Relaxed structures: P63/mmc Al5C3N(0001) on Fd-3m C(111)

4 cells of Al5C3N(0001) on 7 of C(111), with [1-210] along [2-31]; the film is strained by +0.2% and +0.2% in the plane and +0.1% along its normal. The learned potential PET-MAD placed the film on the substrate, for up to three pairs of terminations. DFT then relaxed up to 6 Å on each side of the interface, with the rest of the substrate held and the rest of the film rigid, and the same atoms of each slab alone.

The interface (40 Al, 122 C, 7 H and 8 N atoms), relaxed in r2SCAN+rVV10:
177
Lattice="-1.2582 6.5379 0 -5.0329 -4.3586 0 0 0 48" pbc="T T F"
H -5.031 -1.453 6.772
H -2.515 -1.453 6.772
H -3.773 0.726 6.772
H -1.257 0.726 6.772
H -5.031 2.905 6.772
H -2.515 2.905 6.772
H -1.257 5.085 6.772
C -5.032 -1.453 7.872
C -2.516 -1.453 7.872
C -3.774 0.726 7.872
C -1.258 0.726 7.872
C -5.032 2.905 7.872
C -2.516 2.905 7.872
C -1.258 5.085 7.872
C -5.032 -2.906 8.356
C -3.774 -0.727 8.356
C -1.258 -0.727 8.356
C -5.032 1.452 8.356
C -2.516 1.452 8.356
C -3.774 3.632 8.356
C -1.258 3.632 8.356
C -5.033 -2.906 9.898
C -3.775 -0.727 9.898
C -1.258 -0.727 9.898
C -5.033 1.453 9.898
C -2.516 1.453 9.898
C -3.775 3.632 9.898
C -1.258 3.632 9.898
C -3.774 -2.18 10.41
C -5.033 0 10.41
C -2.516 0 10.41
C -3.774 2.179 10.41
C -1.258 2.179 10.41
C -2.516 4.358 10.41
C -1.258 6.537 10.41
C -3.775 -2.179 11.948
C -5.033 0 11.948
C -2.517 0 11.948
C 0 0 11.948
C -3.775 2.179 11.948
C -1.258 2.179 11.948
C -2.517 4.359 11.948
C -5.033 -1.453 12.462
C -2.517 -1.453 12.462
C -3.775 0.726 12.462
C -1.258 0.726 12.462
C -5.033 2.906 12.462
C -2.517 2.906 12.462
C -1.258 5.085 12.462
C -5.033 -1.453 14.003
C -2.517 -1.453 14.003
C -3.775 0.726 14.003
C -1.258 0.726 14.003
C -5.033 2.906 14.003
C -2.517 2.906 14.003
C -1.258 5.085 14.003
C -5.033 -2.906 14.516
C -3.775 -0.726 14.516
C -1.258 -0.726 14.516
C -5.033 1.453 14.516
C -2.517 1.453 14.516
C -3.775 3.632 14.516
C -1.258 3.632 14.516
C -5.033 -2.906 16.057
C -3.775 -0.726 16.057
C -1.258 -0.726 16.057
C -5.033 1.453 16.057
C -2.517 1.453 16.057
C -3.775 3.632 16.057
C -1.258 3.632 16.057
C -3.775 -2.179 16.571
C -5.033 0 16.571
C -2.517 0 16.571
C 0 0 16.571
C -3.775 2.179 16.571
C -1.258 2.179 16.571
C -2.517 4.359 16.571
C -5.028 -4.352 18.122
C -3.769 -2.185 18.122
C -5.031 -0.003 18.105
C -2.517 -0.001 18.135
C -3.78 2.178 18.123
C -1.261 2.178 18.106
C -2.513 4.36 18.105
C -5.027 -1.465 18.604
C -2.506 -1.466 18.625
C -3.789 0.725 18.626
C -1.25 0.738 18.625
C -2.527 2.907 18.607
C -1.25 5.095 18.606
C -5.031 2.906 18.663
C -5.029 -1.435 20.142
C -2.507 2.894 20.144
C -1.273 5.082 20.143
C -2.492 -1.449 20.207
C -3.782 0.701 20.207
C -1.276 0.743 20.207
C -5.037 2.905 20.324
C -3.774 -0.746 20.637
C -1.242 -0.718 20.637
C -2.533 1.461 20.637
C -1.26 3.633 20.559
C -5.049 -2.836 20.742
C -5.084 1.408 20.744
C -3.713 3.608 20.744
Al -3.354 -1.527 22.483
Al -0.776 0.038 22.483
Al -3.42 1.488 22.483
Al -1.259 3.632 22.456
C -5.151 -2.408 22.57
C -5.405 1.102 22.57
C -3.286 3.486 22.571
C -2.517 0 23.179
Al -5.1 -2.344 24.548
Al -5.486 1.114 24.549
Al -3.255 3.409 24.549
Al -2.516 0 24.962
C -1.258 3.632 25.508
C -3.181 -1.851 25.715
C -0.582 0.35 25.715
C -3.787 1.501 25.714
Al -4.467 -0.419 26.648
Al -1.903 1.899 26.648
Al -2.437 5.058 26.648
Al -5.033 2.906 26.678
C -4.404 -0.363 28.574
C -1.887 1.816 28.574
C -5.033 2.906 28.574
C -2.516 5.085 28.574
Al -3.145 -1.816 28.866
Al -0.629 0.363 28.866
Al -3.774 1.453 28.866
Al -1.258 3.632 28.866
N -3.145 -1.816 30.857
Al -4.404 -0.363 30.857
N -0.629 0.363 30.857
N -3.774 1.453 30.857
Al -1.887 1.816 30.857
Al -5.033 2.906 30.857
N -1.258 3.632 30.857
Al -2.516 5.085 30.857
Al -3.145 -1.816 32.849
Al -0.629 0.363 32.849
Al -3.774 1.453 32.849
Al -1.258 3.632 32.849
C -4.404 -0.363 33.141
C -1.887 1.816 33.141
C -5.033 2.906 33.141
C -2.516 5.085 33.141
Al -4.404 -0.363 35.058
Al -1.887 1.816 35.058
Al -5.033 2.906 35.058
Al -2.516 5.085 35.058
C -3.145 -1.816 36.05
C -0.629 0.363 36.05
C -3.774 1.453 36.05
C -1.258 3.632 36.05
Al -5.033 -2.178 37.039
Al -2.516 0.001 37.039
Al -5.662 1.091 37.039
Al -3.145 3.27 37.039
C -5.029 -2.18 38.951
C -2.513 -0.001 38.951
C -5.659 1.089 38.951
C -3.142 3.268 38.951
Al -3.142 -1.818 39.271
Al -0.625 0.362 39.271
Al -3.771 1.451 39.271
Al -1.254 3.631 39.271
Al -5.029 -2.18 41.16
Al -2.512 -0.001 41.16
Al -5.658 1.088 41.16
Al -3.141 3.268 41.16
N -3.14 -1.817 41.299
N -0.624 0.362 41.299
N -3.769 1.452 41.299
N -1.253 3.631 41.299

The slab of Fd-3m C(111) alone (98 C and 7 H atoms), relaxed in r2SCAN+rVV10:
105
Lattice="-1.2582 6.5379 0 -5.0329 -4.3586 0 0 0 28" pbc="T T F"
H -5.031 -1.453 7.021
H -2.515 -1.453 7.021
H -3.773 0.726 7.021
H -1.257 0.726 7.021
H -5.031 2.905 7.021
H -2.515 2.905 7.021
H -1.257 5.085 7.021
C -5.032 -1.453 8.121
C -2.516 -1.453 8.121
C -3.774 0.726 8.121
C -1.258 0.726 8.121
C -5.032 2.905 8.121
C -2.516 2.905 8.121
C -1.258 5.085 8.121
C -5.032 -2.906 8.605
C -3.774 -0.727 8.605
C -1.258 -0.727 8.605
C -5.032 1.452 8.605
C -2.516 1.452 8.605
C -3.774 3.632 8.605
C -1.258 3.632 8.605
C -5.033 -2.906 10.147
C -3.775 -0.727 10.147
C -1.258 -0.727 10.147
C -5.033 1.453 10.147
C -2.516 1.453 10.147
C -3.775 3.632 10.147
C -1.258 3.632 10.147
C -3.774 -2.18 10.659
C -5.033 0 10.659
C -2.516 0 10.659
C -3.774 2.179 10.659
C -1.258 2.179 10.659
C -2.516 4.358 10.659
C -1.258 6.537 10.659
C -3.775 -2.179 12.197
C -5.033 0 12.197
C -2.517 0 12.197
C 0 0 12.197
C -3.775 2.179 12.197
C -1.258 2.179 12.197
C -2.517 4.359 12.197
C -5.033 -1.453 12.71
C -2.517 -1.453 12.71
C -3.775 0.726 12.71
C -1.258 0.726 12.71
C -5.033 2.906 12.71
C -2.517 2.906 12.71
C -1.258 5.085 12.71
C -5.033 -1.453 14.252
C -2.517 -1.453 14.252
C -3.775 0.726 14.252
C -1.258 0.726 14.252
C -5.033 2.906 14.252
C -2.517 2.906 14.252
C -1.258 5.085 14.252
C -5.033 -2.906 14.765
C -3.775 -0.726 14.765
C -1.258 -0.726 14.765
C -5.033 1.453 14.765
C -2.517 1.453 14.765
C -3.775 3.632 14.765
C -1.258 3.632 14.765
C -5.033 -2.906 16.306
C -3.775 -0.726 16.306
C -1.258 -0.726 16.306
C -5.033 1.453 16.306
C -2.517 1.453 16.306
C -3.775 3.632 16.306
C -1.258 3.632 16.306
C -3.775 -2.179 16.82
C -5.033 0 16.82
C -2.517 0 16.82
C 0 0 16.82
C -3.775 2.179 16.82
C -1.258 2.179 16.82
C -2.517 4.359 16.82
C -3.777 -2.174 18.376
C -5.035 0.003 18.377
C -2.519 0.004 18.376
C -0.002 0.004 18.377
C -3.778 2.184 18.377
C -1.263 2.184 18.377
C -2.517 4.364 18.376
C -5.037 -1.45 18.86
C -2.519 -1.449 18.858
C -3.777 0.731 18.86
C -1.261 0.731 18.858
C -5.036 2.912 18.86
C -2.52 2.912 18.861
C -1.26 5.09 18.86
C -5.046 -1.445 20.548
C -2.527 -1.441 20.548
C -3.782 0.733 20.546
C -1.272 0.734 20.547
C -5.043 2.916 20.548
C -2.53 2.918 20.547
C -1.266 5.095 20.546
C -5.045 -2.898 20.813
C -3.787 -0.719 20.814
C -1.266 -0.719 20.814
C -5.039 1.462 20.811
C -2.528 1.465 20.813
C -3.786 3.646 20.815
C -1.271 3.642 20.812

The strained slab of P63/mmc Al5C3N(0001) alone (40 Al, 24 C and 8 N atoms), relaxed in r2SCAN+rVV10:
72
Lattice="-1.2582 6.5379 0 -5.0329 -4.3586 0 0 0 32" pbc="T T F"
Al -3.146 -1.811 6.609
Al -0.629 0.368 6.608
Al -3.775 1.458 6.609
Al -1.258 3.637 6.609
C -5.033 -2.174 6.833
C -2.517 0.005 6.833
C -5.662 1.095 6.833
C -3.146 3.274 6.833
Al -5.033 -2.174 8.77
Al -2.517 0.005 8.77
Al -5.662 1.095 8.77
Al -3.146 3.274 8.77
C -3.146 -1.811 9.771
C -0.63 0.369 9.77
C -3.775 1.458 9.771
C -1.259 3.637 9.771
Al -4.405 -0.358 10.764
Al -1.888 1.822 10.764
Al -5.034 2.911 10.764
Al -2.517 5.091 10.764
C -4.405 -0.357 12.68
C -1.889 1.823 12.68
C -5.035 2.912 12.68
C -2.518 5.091 12.68
Al -3.147 -1.81 12.972
Al -0.631 0.37 12.972
Al -3.776 1.459 12.972
Al -1.26 3.639 12.972
N -3.147 -1.81 14.963
Al -4.405 -0.357 14.963
N -0.631 0.37 14.963
N -3.776 1.459 14.963
Al -1.889 1.823 14.963
Al -5.035 2.912 14.963
N -1.26 3.639 14.963
Al -2.518 5.091 14.963
Al -3.147 -1.81 16.955
Al -0.631 0.37 16.955
Al -3.776 1.459 16.955
Al -1.26 3.639 16.955
C -4.405 -0.357 17.247
C -1.889 1.823 17.247
C -5.035 2.912 17.247
C -2.518 5.091 17.247
Al -4.405 -0.357 19.164
Al -1.889 1.823 19.164
Al -5.035 2.912 19.164
Al -2.518 5.091 19.164
C -3.147 -1.81 20.156
C -0.631 0.37 20.156
C -3.776 1.459 20.156
C -1.26 3.639 20.156
Al -5.035 -2.172 21.145
Al -2.518 0.008 21.145
Al -5.664 1.097 21.145
Al -3.147 3.277 21.145
C -5.031 -2.174 23.057
C -2.515 0.006 23.057
C -5.66 1.095 23.057
C -3.144 3.275 23.057
Al -3.143 -1.811 23.377
Al -0.627 0.368 23.377
Al -3.772 1.458 23.377
Al -1.256 3.637 23.377
Al -5.03 -2.174 25.266
Al -2.514 0.005 25.266
Al -5.659 1.095 25.266
Al -3.143 3.274 25.266
N -3.142 -1.811 25.405
N -0.625 0.369 25.405
N -3.771 1.458 25.405
N -1.254 3.638 25.405

The interface (40 Al, 122 C, 7 H and 8 N atoms), relaxed in r2SCAN+rVV10:
177
Lattice="-1.2582 6.5379 0 -5.0329 -4.3586 0 0 0 48" pbc="T T F"
H -5.031 -1.453 6.695
H -2.515 -1.453 6.695
H -3.773 0.726 6.695
H -1.257 0.726 6.695
H -5.031 2.905 6.695
H -2.515 2.905 6.695
H -1.257 5.085 6.695
C -5.032 -1.453 7.795
C -2.516 -1.453 7.795
C -3.774 0.726 7.795
C -1.258 0.726 7.795
C -5.032 2.905 7.795
C -2.516 2.905 7.795
C -1.258 5.085 7.795
C -5.032 -2.906 8.28
C -3.774 -0.727 8.28
C -1.258 -0.727 8.28
C -5.032 1.452 8.28
C -2.516 1.452 8.28
C -3.774 3.632 8.28
C -1.258 3.632 8.28
C -5.033 -2.906 9.822
C -3.775 -0.727 9.822
C -1.258 -0.727 9.822
C -5.033 1.453 9.822
C -2.516 1.453 9.822
C -3.775 3.632 9.822
C -1.258 3.632 9.822
C -3.774 -2.18 10.334
C -5.033 0 10.334
C -2.516 0 10.334
C -3.774 2.179 10.334
C -1.258 2.179 10.334
C -2.516 4.358 10.334
C -1.258 6.537 10.334
C -3.775 -2.179 11.872
C -5.033 0 11.872
C -2.517 0 11.872
C 0 0 11.872
C -3.775 2.179 11.872
C -1.258 2.179 11.872
C -2.517 4.359 11.872
C -5.033 -1.453 12.385
C -2.517 -1.453 12.385
C -3.775 0.726 12.385
C -1.258 0.726 12.385
C -5.033 2.906 12.385
C -2.517 2.906 12.385
C -1.258 5.085 12.385
C -5.033 -1.453 13.926
C -2.517 -1.453 13.926
C -3.775 0.726 13.926
C -1.258 0.726 13.926
C -5.033 2.906 13.926
C -2.517 2.906 13.926
C -1.258 5.085 13.926
C -5.033 -2.906 14.44
C -3.775 -0.726 14.44
C -1.258 -0.726 14.44
C -5.033 1.453 14.44
C -2.517 1.453 14.44
C -3.775 3.632 14.44
C -1.258 3.632 14.44
C -5.033 -2.906 15.981
C -3.775 -0.726 15.981
C -1.258 -0.726 15.981
C -5.033 1.453 15.981
C -2.517 1.453 15.981
C -3.775 3.632 15.981
C -1.258 3.632 15.981
C -3.775 -2.179 16.495
C -5.033 0 16.495
C -2.517 0 16.495
C 0 0 16.495
C -3.775 2.179 16.495
C -1.258 2.179 16.495
C -2.517 4.359 16.495
C -5.04 0 18.047
C -2.517 -0.002 18.028
C -3.779 2.179 18.027
C -1.255 2.183 18.027
C -2.513 4.365 18.047
C -1.258 6.535 18.047
C -3.773 -2.181 18.06
C -3.78 0.728 18.518
C -1.26 0.725 18.516
C -2.514 2.908 18.514
C -5.043 -1.443 18.56
C -2.502 -1.446 18.561
C -5.036 2.888 18.562
C -1.258 5.087 18.587
C -5.033 -1.452 20.123
C -2.517 -1.449 20.125
C -3.758 0.713 20.07
C -1.259 0.75 20.068
C -5.031 2.905 20.127
C -2.539 2.894 20.066
C -1.261 5.081 20.239
C -2.519 1.452 20.415
C -5.046 -2.905 20.571
C -3.769 -0.716 20.576
C -3.767 3.624 20.573
C -1.276 -0.657 20.666
C -4.968 1.433 20.665
C -1.31 3.577 20.666
N -1.377 -0.337 22.281
N -4.634 1.36 22.278
N -1.534 3.334 22.277
Al -3.334 -0.469 22.45
Al -0.442 1.706 22.449
Al -3.772 3.122 22.449
Al -1.257 5.084 22.904
N -3.774 -2.179 23.009
Al -3.775 -2.18 24.794
Al -1.332 0.011 24.858
Al -4.357 1.146 24.861
Al -1.863 3.2 24.865
C -1.258 5.085 24.987
C -3.182 -0.331 25.131
C -0.642 1.768 25.127
C -3.729 2.919 25.129
Al -3.164 -0.356 27.041
Al -0.626 1.791 27.037
Al -3.763 2.914 27.038
Al -1.258 5.087 26.999
C -3.777 -2.184 28.015
C -1.26 -0.004 28.015
C -4.406 1.085 28.015
C -1.889 3.265 28.015
Al -5.035 -0.731 29.007
Al -2.518 1.448 29.007
Al -5.664 2.538 29.007
Al -3.148 4.717 29.007
C -5.035 -0.731 30.924
C -2.518 1.448 30.924
C -5.664 2.538 30.924
C -3.148 4.717 30.924
Al -3.777 -2.184 31.216
Al -1.26 -0.004 31.216
Al -4.406 1.085 31.216
Al -1.889 3.265 31.216
N -3.777 -2.184 33.208
Al -5.035 -0.731 33.208
N -1.26 -0.004 33.208
N -4.406 1.085 33.208
Al -2.518 1.448 33.208
Al -5.664 2.538 33.208
N -1.889 3.265 33.208
Al -3.148 4.717 33.208
Al -3.777 -2.184 35.2
Al -1.26 -0.004 35.2
Al -4.406 1.085 35.2
Al -1.889 3.265 35.2
C -5.035 -0.731 35.492
C -2.518 1.448 35.492
C -5.664 2.538 35.492
C -3.148 4.717 35.492
Al -5.035 -0.734 37.406
Al -2.518 1.446 37.406
Al -5.664 2.535 37.406
Al -3.147 4.715 37.406
C -3.777 -2.187 38.39
C -1.261 -0.008 38.39
C -4.406 1.082 38.39
C -1.89 3.261 38.39
Al -3.145 -0.371 39.392
Al -0.629 1.809 39.392
Al -3.774 2.898 39.392
Al -1.258 5.078 39.392
C -3.147 -0.371 41.332
C -0.63 1.809 41.332
C -3.776 2.898 41.332
C -1.26 5.078 41.332
Al -3.776 -2.186 41.569
Al -1.26 -0.007 41.569
Al -4.405 1.083 41.569
Al -1.889 3.262 41.569

The strained slab of P63/mmc Al5C3N(0001) alone (40 Al, 24 C and 8 N atoms), relaxed in r2SCAN+rVV10:
72
Lattice="-1.2582 6.5379 0 -5.0329 -4.3586 0 0 0 32" pbc="T T F"
N -3.78 -2.181 6.603
N -1.263 -0.002 6.603
N -4.409 1.088 6.603
N -1.892 3.267 6.603
Al -3.15 -0.365 6.74
Al -0.634 1.814 6.74
Al -3.78 2.904 6.74
Al -1.263 5.083 6.74
Al -3.78 -2.181 8.625
Al -1.263 -0.002 8.625
Al -4.409 1.088 8.625
Al -1.892 3.267 8.625
C -3.151 -0.365 8.938
C -0.634 1.814 8.938
C -3.78 2.904 8.938
C -1.263 5.083 8.938
Al -3.151 -0.364 10.851
Al -0.635 1.815 10.851
Al -3.78 2.905 10.851
Al -1.264 5.084 10.851
C -3.781 -2.18 11.847
C -1.264 0 11.847
C -4.41 1.089 11.847
C -1.893 3.268 11.847
Al -5.039 -0.727 12.839
Al -2.522 1.452 12.839
Al -5.668 2.542 12.839
Al -3.152 4.721 12.839
C -5.039 -0.727 14.755
C -2.522 1.452 14.755
C -5.668 2.542 14.755
C -3.152 4.721 14.755
Al -3.781 -2.18 15.048
Al -1.264 0 15.048
Al -4.41 1.089 15.048
Al -1.893 3.268 15.048
N -3.781 -2.18 17.039
Al -5.039 -0.727 17.039
N -1.264 0 17.039
N -4.41 1.089 17.039
Al -2.522 1.452 17.039
Al -5.668 2.542 17.039
N -1.893 3.268 17.039
Al -3.152 4.721 17.039
Al -3.781 -2.18 19.031
Al -1.264 0 19.031
Al -4.41 1.089 19.031
Al -1.893 3.268 19.031
C -5.039 -0.727 19.323
C -2.522 1.452 19.323
C -5.668 2.542 19.323
C -3.152 4.721 19.323
Al -5.039 -0.73 21.237
Al -2.522 1.45 21.237
Al -5.668 2.539 21.237
Al -3.151 4.719 21.237
C -3.781 -2.183 22.221
C -1.265 -0.004 22.221
C -4.41 1.086 22.221
C -1.894 3.265 22.221
Al -3.149 -0.367 23.223
Al -0.633 1.813 23.223
Al -3.778 2.902 23.223
Al -1.262 5.082 23.223
C -3.151 -0.367 25.163
C -0.634 1.813 25.163
C -3.78 2.902 25.163
C -1.264 5.082 25.163
Al -3.78 -2.182 25.4
Al -1.264 -0.003 25.4
Al -4.409 1.087 25.4
Al -1.893 3.266 25.4
